Relaxed surfaces of CoB5Ta3 (R32)

Miller indices refer to the conventional cell with roughly a = 5.5 Å, c = 10.0 Å. A slab's termination, or an adsorbate's site, needn't be the most stable one. Unless it was free, the lattice is the bulk crystal's, which may come from another functional.

A (11-23) slab (25 B, 5 Co and 15 Ta atoms), relaxed in r2SCAN with the first 14 atoms held:
45
Lattice="4.6117 0 0 -1.2699 9.0166 0 0 0 24.1696" pbc="T T F"
B 2.072 0.835 10.334
B 3.255 4.028 10.334
B 3.183 0.529 11.711
B -0.31 3.533 11.707
Co 0.802 6.54 11.709
Ta -0.405 8.696 12.044
Ta 2.009 2.697 12.074
Ta 3.108 5.661 12.074
B 4.23 1.851 12.33
B 0.802 4.724 12.463
B 1.985 7.917 12.463
Co 0.802 1.412 13.837
B 1.913 4.418 13.84
B 3.032 7.422 13.835
Co 2.101 7.777 7.172
B 0.921 4.8 7.549
B -0.19 1.793 7.554
B 0.952 3.07 7.776
Ta 2.189 0.929 7.925
Ta 3.331 3.928 7.915
Ta -0.209 6.857 7.949
B 4.512 0.15 8.147
B 2.077 5.969 8.141
Co 2.045 2.656 9.539
B 3.171 5.677 9.596
B -0.327 8.646 9.553
Ta 2.004 7.818 9.875
Ta -0.222 1.741 9.996
Ta 0.878 4.827 9.964
B -0.386 6.976 10.229
Ta 3.098 0.536 14.137
Ta -0.417 3.589 14.166
Ta 0.733 6.596 14.191
B 2.984 5.73 14.515
B 1.998 2.77 14.589
B -0.443 8.616 14.557
B 3.021 2.261 16.11
B 0.648 8.338 16.117
Ta 0.687 1.431 16.204
Ta 1.796 4.419 16.227
Co -0.503 5.302 16.158
Ta 2.931 7.525 16.175
B 3.088 0.565 16.496
B -0.398 3.445 16.604
B 0.754 6.68 16.576

A (01-12) slab (15 B, 3 Co and 9 Ta atoms), relaxed in r2SCAN:
27
Lattice="4.6117 0 0 0 5.5518 0 0 0 24.2618" pbc="T T F"
B 3.362 1.114 7.587
Ta 1.239 1.95 7.718
B 3.414 2.8 7.714
Co 0.049 5.511 8.422
B 4.598 3.583 8.734
Ta 2.346 4.616 8.736
B 1.145 0.941 9.852
Ta 3.414 1.818 9.875
B 1.097 2.76 9.875
B 2.159 3.727 10.927
Ta 4.554 4.629 10.984
B 2.234 5.521 10.959
B 3.342 0.792 12.131
Ta 1.036 1.777 12.131
Co 3.342 2.762 12.131
B 4.524 3.727 13.335
Ta 2.13 4.629 13.278
B 4.45 5.521 13.303
B 0.927 0.941 14.41
Ta 3.269 1.818 14.387
B 0.975 2.76 14.386
B 2.085 3.583 15.528
Ta 4.337 4.616 15.525
Co 2.023 5.511 15.84
Ta 0.832 1.95 16.544
B 3.269 2.8 16.548
B 3.321 1.114 16.675

A (10-11) slab (30 B, 6 Co and 18 Ta atoms), relaxed in r2SCAN with the first 20 atoms held:
54
Lattice="5.5518 0 0 0 7.3653 0 0 0 27.8864" pbc="T T F"
Ta 0.913 0.981 11.779
Ta 3.688 4.664 11.779
B 2.776 2.48 12.479
B 0 6.163 12.479
B 4.569 2.44 12.57
B 1.793 6.122 12.57
Ta 3.727 0.293 13.202
Ta 0.951 3.976 13.202
B 1.793 1.829 13.833
B 4.569 5.512 13.833
B 0 1.789 13.925
B 2.776 5.471 13.925
Ta 3.688 3.288 14.625
Ta 0.913 6.97 14.625
Co 2.776 1.088 15.366
B 4.742 1.088 15.366
Co 0 4.771 15.366
B 1.966 4.771 15.366
Ta 0.913 2.571 16.108
Ta 3.688 6.254 16.108
Ta 3.685 3.081 7.736
B 2.818 1.004 8.229
B 5.536 4.431 8.155
B 1.835 4.455 8.234
B 4.52 0.991 8.282
Ta 0.904 2.362 8.849
Ta 3.678 6.052 8.88
B 1.777 0.212 9.368
B 5.549 0.186 9.446
B 4.561 3.942 9.604
B 2.773 3.89 9.662
Ta 0.88 5.402 10.169
Ta 3.701 1.689 10.405
Co 2.753 6.858 10.998
B 4.74 6.886 11.003
Co 0.035 3.179 11.056
B 1.967 3.159 11.057
B 0 0.378 16.818
B 2.777 4.061 16.813
B 1.797 0.35 16.886
B 4.572 4.03 16.851
Ta 0.929 5.579 17.515
Ta 3.736 1.882 17.556
B 0.01 3.389 18.188
B 1.822 3.36 18.179
B 4.573 7.067 18.19
B 2.781 7.088 18.319
Ta 0.876 1.189 18.898
Ta 3.668 4.857 18.865
B 4.768 2.798 19.616
B 1.908 6.337 19.627
Co 2.81 2.681 19.898
Co 5.506 6.403 19.879
Ta 0.964 4.223 20.152
